Relaxed crystal structures

ThCoSn (Pnma), relaxed in r2SCAN:
{"group": "Pnma", "cell": {"a": 7.722, "b": 4.712, "c": 7.325}, "sites": [["Th", "4c", 0.0313, 0.25, 0.1995], ["Co", "4c", 0.3458, 0.25, 0.9426], ["Sn", "4c", 0.1976, 0.25, 0.6094]]}

CeRuSn (Pnma), relaxed in r2SCAN:
{"group": "Pnma", "cell": {"a": 7.543, "b": 4.959, "c": 7.193}, "sites": [["Ce", "4c", 0.0384, 0.25, 0.1909], ["Ru", "4c", 0.3473, 0.25, 0.9616], ["Sn", "4c", 0.1955, 0.25, 0.6224]]}
